Relaxed structures from a DFT study of Co on Si's site at the Frank partial of interstitial type in Si (Fd-3m)

They can include metastable forms and reference structures, such as a clean host or a free molecule. Learned potentials proposed many of the starting structures, and made any amorphous part.

The defect in the dipole's cell (CoSi623, net moment 1 μB), relaxed in r2SCAN:
624
Lattice="20.0514 -20.3168 -0.0005 20.2121 20.3168 -0.0013 0 0 15.3992" pbc="T T T"
Si 25.353 -12.403 0.014
Si 25.375 -10.06 0.043
Si 18.659 -9.754 0.02
Si 14.128 -9.149 0.013
Si 20.91 -9.005 0.033
Si 14.148 -6.76 0.045
Si 23.345 5.916 0.048
Si 25.574 6.804 0.026
Si 18.801 9.018 0.031
Si 25.585 9.195 -0.003
Si 21.048 9.772 0.012
Si 14.321 10.048 0.049
Si 14.328 12.393 0.02
Si 27.66 -9.539 0.079
Si 27.663 -7.158 0.08
Si 20.949 -6.651 0.062
Si 29.926 -6.592 0.073
Si 23.233 -5.963 0.071
Si 16.386 -5.891 0.063
Si 29.966 -4.21 0.077
Si 23.305 -3.582 0.094
Si 16.405 -3.512 0.107
Si 25.614 -2.891 0.097
Si 11.807 -2.809 0.12
Si 18.689 -2.735 0.107
Si 25.735 -0.464 0.13
Si 21.066 2.751 0.101
Si 27.911 2.947 0.075
Si 23.345 3.534 0.086
Si 16.464 3.598 0.122
Si 16.503 5.974 0.085
Si 9.777 6.548 0.119
Si 18.782 6.666 0.063
Si 12.043 7.126 0.103
Si 12.04 9.506 0.081
Si 18.751 -0.364 0.17
Si 21.038 0.378 0.156
Si 28.004 0.489 0.216
Si 14.175 2.888 0.154
Si 9.754 4.153 0.17
Si 14.187 0.469 0.269
Si 11.918 -0.296 0.427
Si 8.275 -1.334 1.479
Si 31.319 1.385 1.509
Si 5.985 -1.135 1.609
Si 33.56 -1.117 1.681
Si 5.924 1.126 1.666
Si 33.601 1.154 1.723
Si 19.692 -19.148 1.78
Si 6.379 -4.757 1.848
Si 8.499 -3.627 1.846
Si 35.702 -1.937 1.776
Si 3.81 1.952 1.758
Si 37.751 1.978 1.776
Si 22.114 16.01 1.845
Si 22.042 18.351 1.752
Si 19.889 19.157 1.778
Si 24.104 -16.067 1.88
Si 17.541 -15.995 1.864
Si 19.739 -15.205 1.874
Si 26.437 -13.26 1.939
Si 13.095 -13.176 1.888
Si 19.75 -12.873 1.908
Si 15.275 -12.211 1.905
Si 21.986 -12.147 1.922
Si 15.288 -9.856 1.934
Si 10.817 -9.553 1.904
Si 17.517 -9.006 1.949
Si 10.862 -7.176 1.896
Si 33.314 -4.731 1.9
Si 35.604 -4.247 1.884
Si 31.218 3.693 1.865
Si 6.352 4.732 1.901
Si 33.315 4.82 1.865
Si 28.849 7.249 1.906
Si 22.2 9.034 1.939
Si 28.892 9.623 1.902
Si 24.426 9.899 1.921
Si 17.699 12.152 1.92
Si 24.429 12.256 1.889
Si 19.932 12.883 1.9
Si 26.612 13.234 1.872
Si 13.244 13.258 1.943
Si 19.921 15.215 1.865
Si 28.741 -10.455 2.01
Si 22.018 -9.81 1.954
Si 24.295 -9.185 1.969
Si 30.999 -7.512 1.999
Si 24.331 -6.82 1.993
Si 17.542 -6.644 1.982
Si 26.614 -6.209 2.006
Si 12.989 -6.022 1.974
Si 19.809 -5.872 1.99
Si 26.687 -3.801 2.021
Si 12.979 -3.588 2.034
Si 19.857 -3.507 2.022
Si 28.976 -3.189 2.031
Si 22.158 -2.78 2.022
Si 15.246 -2.734 2.039
Si 29.227 -0.751 2.005
Si 17.615 2.796 2.047
Si 24.522 2.756 2.009
Si 19.906 3.527 2.022
Si 26.756 3.66 2.01
Si 19.929 5.892 1.989
Si 26.733 6.088 1.962
Si 13.111 6.195 2.032
Si 22.19 6.671 1.97
Si 15.392 6.818 2.007
Si 8.692 7.483 2.029
Si 15.41 9.182 1.975
Si 17.685 9.815 1.954
Si 10.956 10.427 2.005
Si 22.247 -0.405 2.054
Si 17.601 0.42 2.1
Si 24.564 0.353 2.059
Si 10.791 3.147 2.13
Si 13.074 3.789 2.07
Si 15.326 -0.34 2.164
Si 10.868 0.711 2.43
Si 8.805 -0.066 3.342
Si 30.933 0.239 3.496
Si 5.001 -1.922 3.557
Si 7.123 1.594 3.588
Si 34.614 1.951 3.636
Si 20.71 -18.346 3.712
Si 32.495 -1.56 3.685
Si 2.841 -1.159 3.667
Si 36.758 -1.145 3.689
Si 2.801 1.154 3.684
Si 36.764 1.171 3.704
Si 18.857 18.356 3.7
Si 20.813 -16.004 3.795
Si 23.033 -15.269 3.808
Si 16.458 -15.22 3.797
Si 23.073 -12.955 3.844
Si 16.433 -12.897 3.828
Si 18.646 -12.094 3.838
Si 11.966 -10.21 3.83
Si 9.711 -6.527 3.811
Si 5.171 -4.21 3.764
Si 9.726 -4.138 3.794
Si 32.255 -3.868 3.833
Si 7.435 3.876 3.823
Si 30.006 4.213 3.803
Si 34.5 4.248 3.788
Si 30.004 6.595 3.819
Si 32.137 7.746 3.816
Si 27.743 10.27 3.828
Si 21.047 12.113 3.828
Si 27.784 12.633 3.804
Si 23.258 12.927 3.811
Si 16.607 12.956 3.842
Si 23.214 15.248 3.774
Si 16.63 15.271 3.807
Si 18.842 16.012 3.786
Si 25.354 -12.4 3.865
Si 25.376 -10.057 3.893
Si 18.66 -9.752 3.871
Si 27.661 -9.532 3.93
Si 14.13 -9.15 3.862
Si 20.91 -9.005 3.882
Si 27.665 -7.15 3.934
Si 14.149 -6.76 3.895
Si 20.947 -6.652 3.912
Si 29.929 -6.578 3.94
Si 23.23 -5.965 3.92
Si 16.389 -5.89 3.911
Si 23.297 -3.586 3.944
Si 25.598 -2.889 3.947
Si 21.071 2.75 3.945
Si 27.97 2.865 3.91
Si 23.35 3.529 3.928
Si 23.346 5.914 3.895
Si 16.503 5.973 3.934
Si 18.783 6.666 3.912
Si 25.572 6.808 3.884
Si 18.801 9.018 3.88
Si 25.583 9.199 3.852
Si 12.039 9.51 3.929
Si 21.049 9.772 3.861
Si 14.322 10.047 3.898
Si 14.33 12.392 3.864
Si 29.951 -4.183 3.963
Si 16.409 -3.511 3.954
Si 11.807 -2.809 3.97
Si 18.695 -2.734 3.95
Si 25.726 -0.468 3.992
Si 18.77 -0.364 4.002
Si 28.077 0.332 4.031
Si 21.069 0.377 3.976
Si 14.175 2.887 4.002
Si 16.465 3.598 3.97
Si 9.752 4.152 4.02
Si 9.775 6.548 3.969
Si 12.041 7.128 3.952
Si 14.186 0.468 4.116
Si 11.918 -0.297 4.275
Si 8.267 -1.334 5.331
Si 5.976 -1.134 5.463
Si 5.915 1.126 5.52
Si 31.392 1.411 5.51
Si 19.699 -19.148 5.642
Si 35.81 -1.947 5.64
Si 33.704 -1.102 5.609
Si 33.673 1.161 5.56
Si 3.798 1.95 5.616
Si 37.762 1.978 5.643
Si 22.035 18.353 5.599
Si 19.879 19.157 5.626
Si 24.101 -16.069 5.732
Si 17.544 -15.994 5.718
Si 19.741 -15.206 5.726
Si 13.09 -13.182 5.743
Si 10.863 -7.181 5.745
Si 6.377 -4.756 5.7
Si 35.618 -4.251 5.734
Si 8.498 -3.627 5.697
Si 31.198 3.713 5.735
Si 33.32 4.813 5.728
Si 28.894 9.611 5.75
Si 24.426 12.258 5.742
Si 19.932 12.885 5.749
Si 26.61 13.235 5.726
Si 19.922 15.217 5.714
Si 22.114 16.012 5.694
Si 26.436 -13.261 5.789
Si 19.75 -12.874 5.76
Si 15.273 -12.217 5.758
Si 21.986 -12.148 5.773
Si 15.284 -9.86 5.786
Si 22.016 -9.812 5.805
Si 10.817 -9.559 5.754
Si 24.292 -9.187 5.82
Si 17.514 -9.009 5.799
Si 24.322 -6.823 5.845
Si 17.538 -6.648 5.832
Si 12.99 -6.024 5.823
Si 19.803 -5.876 5.84
Si 33.328 -4.739 5.755
Si 26.77 3.61 5.837
Si 6.349 4.731 5.751
Si 19.929 5.89 5.837
Si 26.739 6.054 5.8
Si 22.191 6.669 5.818
Si 28.851 7.232 5.752
Si 22.199 9.033 5.788
Si 15.412 9.18 5.823
Si 17.686 9.815 5.802
Si 24.424 9.901 5.774
Si 17.7 12.151 5.768
Si 13.251 13.249 5.79
Si 28.742 -10.455 5.86
Si 31.004 -7.513 5.855
Si 26.603 -6.21 5.861
Si 26.654 -3.801 5.88
Si 12.981 -3.589 5.883
Si 19.848 -3.511 5.871
Si 28.931 -3.165 5.917
Si 22.145 -2.785 5.87
Si 15.248 -2.735 5.887
Si 22.221 -0.409 5.899
Si 24.521 0.348 5.905
Si 17.609 0.419 5.937
Si 24.515 2.748 5.851
Si 17.616 2.795 5.893
Si 19.907 3.525 5.867
Si 13.075 3.787 5.918
Si 13.112 6.193 5.879
Si 15.393 6.817 5.856
Si 8.691 7.483 5.879
Si 10.958 10.426 5.857
Si 15.331 -0.341 6.006
Si 10.792 3.146 5.979
Si 28.887 -0.717 6.161
Si 10.871 0.71 6.278
Si 8.809 -0.065 7.189
Si 30.839 0.057 7.312
Si 4.985 -1.919 7.411
Si 7.127 1.594 7.434
Si 32.521 -1.591 7.533
Si 2.82 -1.159 7.525
Si 2.789 1.154 7.546
Si 34.601 1.946 7.522
Si 20.695 -18.35 7.583
Si 20.808 -16.007 7.65
Si 5.167 -4.206 7.615
Si 9.728 -4.139 7.643
Si 36.794 -1.143 7.575
Si 36.756 1.171 7.57
Si 23.211 15.252 7.627
Si 18.847 16.012 7.639
Si 18.884 18.356 7.57
Si 23.03 -15.272 7.66
Si 16.458 -15.226 7.653
Si 23.07 -12.958 7.696
Si 16.429 -12.903 7.681
Si 25.351 -12.403 7.715
Si 18.642 -12.099 7.689
Si 11.962 -10.218 7.682
Si 25.373 -10.06 7.743
Si 18.655 -9.757 7.721
Si 14.125 -9.155 7.713
Si 20.904 -9.011 7.733
Si 14.147 -6.764 7.745
Si 9.712 -6.529 7.66
Si 32.253 -3.887 7.679
Si 7.436 3.876 7.671
Si 29.964 4.192 7.67
Si 34.5 4.242 7.652
Si 23.346 5.91 7.742
Si 29.992 6.581 7.676
Si 25.577 6.792 7.724
Si 32.128 7.735 7.67
Si 18.8 9.018 7.73
Si 25.587 9.187 7.696
Si 21.047 9.772 7.71
Si 14.324 10.044 7.747
Si 27.747 10.259 7.677
Si 21.044 12.115 7.679
Si 14.336 12.388 7.715
Si 27.787 12.625 7.653
Si 23.254 12.93 7.662
Si 16.611 12.953 7.694
Si 16.636 15.269 7.661
Si 27.659 -9.536 7.78
Si 27.66 -7.154 7.784
Si 20.936 -6.66 7.763
Si 29.923 -6.579 7.789
Si 23.215 -5.975 7.772
Si 16.384 -5.894 7.761
Si 29.942 -4.182 7.817
Si 23.268 -3.598 7.799
Si 16.404 -3.514 7.804
Si 25.555 -2.894 7.81
Si 11.809 -2.81 7.819
Si 18.688 -2.737 7.801
Si 21.043 0.375 7.823
Si 21.064 2.748 7.792
Si 27.911 2.831 7.785
Si 23.343 3.527 7.773
Si 16.466 3.596 7.818
Si 16.504 5.973 7.783
Si 9.776 6.547 7.818
Si 18.783 6.665 7.761
Si 12.044 7.123 7.8
Si 12.043 9.501 7.775
Si 25.56 -0.469 7.898
Si 18.755 -0.366 7.85
Si 14.177 2.886 7.851
Si 9.753 4.152 7.869
Si 27.816 0.299 8.016
Si 14.193 0.467 7.963
Si 11.923 -0.298 8.123
Si 8.271 -1.335 9.175
Si 5.98 -1.134 9.308
Si 31.295 1.326 9.334
Si 5.925 1.126 9.367
Si 33.59 1.146 9.422
Si 19.665 -19.148 9.512
Si 6.377 -4.756 9.546
Si 8.499 -3.627 9.544
Si 35.794 -1.944 9.507
Si 33.683 -1.113 9.481
Si 3.81 1.95 9.462
Si 37.716 1.969 9.53
Si 22.111 16.013 9.548
Si 22.024 18.355 9.468
Si 19.864 19.157 9.511
Si 24.103 -16.068 9.581
Si 17.534 -16.003 9.578
Si 19.733 -15.212 9.58
Si 26.437 -13.262 9.638
Si 13.078 -13.203 9.595
Si 19.743 -12.879 9.612
Si 15.261 -12.228 9.608
Si 21.98 -12.153 9.623
Si 15.278 -9.87 9.636
Si 10.815 -9.562 9.605
Si 17.507 -9.017 9.649
Si 10.862 -7.183 9.595
Si 33.332 -4.749 9.603
Si 35.618 -4.251 9.583
Si 31.177 3.648 9.572
Si 6.351 4.731 9.6
Si 33.296 4.786 9.583
Si 28.849 7.219 9.612
Si 22.199 9.032 9.636
Si 28.894 9.601 9.604
Si 24.424 9.898 9.616
Si 17.698 12.152 9.624
Si 24.427 12.256 9.586
Si 19.93 12.886 9.603
Si 13.254 13.242 9.64
Si 26.61 13.236 9.57
Si 19.92 15.219 9.571
Si 28.742 -10.459 9.708
Si 22.01 -9.817 9.655
Si 24.286 -9.194 9.67
Si 31.009 -7.532 9.692
Si 24.313 -6.831 9.695
Si 17.531 -6.654 9.683
Si 26.593 -6.22 9.711
Si 12.988 -6.025 9.674
Si 19.794 -5.883 9.692
Si 26.633 -3.813 9.727
Si 12.98 -3.59 9.733
Si 19.834 -3.519 9.724
Si 22.123 -2.791 9.727
Si 15.247 -2.735 9.738
Si 24.484 2.749 9.71
Si 17.615 2.794 9.744
Si 19.905 3.525 9.718
Si 26.737 3.614 9.7
Si 19.928 5.89 9.687
Si 26.729 6.054 9.656
Si 13.113 6.192 9.729
Si 22.19 6.668 9.666
Si 15.393 6.817 9.706
Si 8.691 7.48 9.728
Si 15.412 9.182 9.676
Si 17.685 9.815 9.654
Si 10.96 10.413 9.699
Si 28.91 -3.182 9.766
Si 22.149 -0.413 9.77
Si 17.607 0.418 9.793
Si 24.409 0.351 9.79
Si 10.793 3.146 9.828
Si 13.076 3.786 9.768
Si 15.331 -0.341 9.859
Si 28.82 -0.737 10.025
Si 10.874 0.709 10.126
Si 8.812 -0.068 11.037
Si 30.756 0.034 11.249
Si 5.001 -1.922 11.258
Si 7.132 1.593 11.284
Si 20.713 -18.348 11.422
Si 32.477 -1.59 11.405
Si 2.841 -1.159 11.373
Si 2.804 1.153 11.388
Si 36.659 1.166 11.446
Si 34.467 1.91 11.426
Si 18.829 18.361 11.445
Si 20.814 -16.007 11.498
Si 23.033 -15.271 11.509
Si 16.435 -15.24 11.505
Si 23.071 -12.958 11.545
Si 16.417 -12.914 11.532
Si 18.632 -12.106 11.539
Si 11.962 -10.221 11.531
Si 9.711 -6.526 11.508
Si 5.17 -4.21 11.464
Si 9.728 -4.137 11.492
Si 32.256 -3.895 11.522
Si 36.719 -1.148 11.471
Si 7.437 3.876 11.521
Si 29.971 4.147 11.523
Si 34.472 4.217 11.511
Si 30.003 6.551 11.528
Si 32.124 7.73 11.52
Si 25.582 9.197 11.544
Si 27.741 10.269 11.521
Si 21.046 12.112 11.528
Si 27.785 12.632 11.499
Si 23.257 12.926 11.51
Si 16.605 12.957 11.547
Si 23.213 15.247 11.475
Si 16.627 15.273 11.517
Si 18.837 16.014 11.493
Si 25.351 -12.405 11.564
Si 25.372 -10.064 11.592
Si 18.649 -9.764 11.571
Si 27.657 -9.543 11.629
Si 14.124 -9.157 11.563
Si 20.899 -9.016 11.583
Si 27.66 -7.165 11.629
Si 14.146 -6.765 11.596
Si 20.932 -6.665 11.613
Si 29.93 -6.619 11.621
Si 23.211 -5.98 11.623
Si 16.383 -5.895 11.612
Si 29.955 -4.242 11.625
Si 23.261 -3.605 11.65
Si 21.057 2.75 11.649
Si 27.897 2.822 11.629
Si 23.332 3.533 11.633
Si 23.34 5.916 11.596
Si 16.504 5.973 11.634
Si 18.783 6.664 11.611
Si 25.567 6.806 11.571
Si 18.801 9.017 11.58
Si 12.042 9.502 11.627
Si 21.049 9.77 11.56
Si 14.323 10.047 11.599
Si 14.33 12.393 11.574
Si 16.402 -3.515 11.657
Si 25.544 -2.901 11.658
Si 11.808 -2.809 11.668
Si 18.685 -2.737 11.657
Si 25.509 -0.48 11.738
Si 18.744 -0.366 11.717
Si 21.025 0.377 11.703
Si 14.177 2.887 11.702
Si 16.466 3.597 11.67
Si 9.754 4.151 11.718
Si 9.777 6.547 11.668
Si 12.044 7.123 11.65
Si 27.747 0.289 11.849
Si 14.192 0.468 11.815
Si 11.923 -0.297 11.973
Si 8.276 -1.335 13.026
Si 5.986 -1.135 13.158
Si 5.928 1.125 13.216
Si 19.684 -19.15 13.339
Si 33.414 1.115 13.332
Si 3.814 1.951 13.309
Si 37.74 1.972 13.342
Si 22.04 18.35 13.306
Si 19.885 19.156 13.343
Si 24.105 -16.068 13.43
Si 17.542 -16 13.418
Si 19.738 -15.208 13.425
Si 13.069 -13.212 13.445
Si 10.861 -7.179 13.443
Si 6.379 -4.757 13.397
Si 35.599 -4.247 13.437
Si 8.5 -3.627 13.394
Si 35.658 -1.931 13.396
Si 33.495 -1.148 13.444
Si 31.146 3.583 13.446
Si 33.261 4.77 13.432
Si 28.849 7.236 13.444
Si 28.892 9.614 13.443
Si 24.428 12.256 13.438
Si 26.611 13.235 13.421
Si 19.92 15.216 13.417
Si 22.113 16.009 13.396
Si 26.437 -13.263 13.488
Si 19.748 -12.875 13.459
Si 15.254 -12.232 13.458
Si 21.985 -12.148 13.472
Si 15.277 -9.872 13.485
Si 22.016 -9.812 13.504
Si 10.815 -9.556 13.45
Si 24.294 -9.187 13.519
Si 17.507 -9.016 13.499
Si 31.003 -7.531 13.548
Si 24.327 -6.821 13.541
Si 17.533 -6.653 13.533
Si 12.988 -6.023 13.523
Si 19.799 -5.88 13.543
Si 33.312 -4.731 13.471
Si 28.978 -3.198 13.535
Si 31.07 1.193 13.528
Si 26.737 3.647 13.531
Si 6.352 4.73 13.45
Si 19.927 5.891 13.54
Si 26.728 6.078 13.496
Si 22.189 6.671 13.52
Si 22.199 9.034 13.488
Si 15.411 9.182 13.526
Si 17.685 9.814 13.503
Si 24.425 9.899 13.469
Si 17.698 12.151 13.472
Si 19.931 12.883 13.45
Si 13.243 13.256 13.497
Si 28.741 -10.46 13.558
Si 26.612 -6.211 13.555
Si 26.676 -3.799 13.557
Si 12.979 -3.588 13.583
Si 19.841 -3.515 13.577
Si 22.135 -2.787 13.582
Si 15.245 -2.734 13.59
Si 29.118 -0.733 13.607
Si 22.175 -0.409 13.637
Si 17.613 2.796 13.598
Si 24.494 2.754 13.561
Si 19.904 3.527 13.574
Si 13.076 3.788 13.619
Si 13.112 6.194 13.581
Si 15.393 6.818 13.557
Si 8.692 7.479 13.578
Si 10.958 10.414 13.553
Si 15.325 -0.34 13.714
Si 17.599 0.42 13.653
Si 24.452 0.353 13.66
Si 10.793 3.147 13.679
Si 10.873 0.711 13.977
Si 8.812 -0.067 14.889
Si 5.003 -1.922 15.106
Si 7.132 1.593 15.135
Si 2.843 -1.159 15.217
Si 2.805 1.153 15.233
Si 34.547 1.927 15.194
Si 20.714 -18.346 15.26
Si 20.814 -16.004 15.345
Si 16.449 -15.228 15.343
Si 5.171 -4.21 15.313
Si 9.727 -4.138 15.343
Si 32.064 -1.457 15.298
Si 36.758 -1.152 15.272
Si 36.717 1.163 15.252
Si 34.492 4.229 15.333
Si 27.786 12.629 15.35
Si 23.214 15.247 15.325
Si 18.838 16.009 15.338
Si 18.857 18.353 15.267
Si 23.034 -15.269 15.358
Si 23.072 -12.956 15.394
Si 16.427 -12.904 15.375
Si 18.642 -12.097 15.386
Si 11.964 -10.205 15.378
Si 9.711 -6.527 15.359
Si 32.264 -3.807 15.387
Co 30.227 0.068 15.359
Si 7.437 3.876 15.372
Si 29.982 4.242 15.372
Si 29.998 6.614 15.371
Si 32.131 7.753 15.368
Si 27.745 10.265 15.371
Si 21.046 12.113 15.378
Si 23.258 12.926 15.361
Si 16.605 12.957 15.394
Si 16.624 15.272 15.36
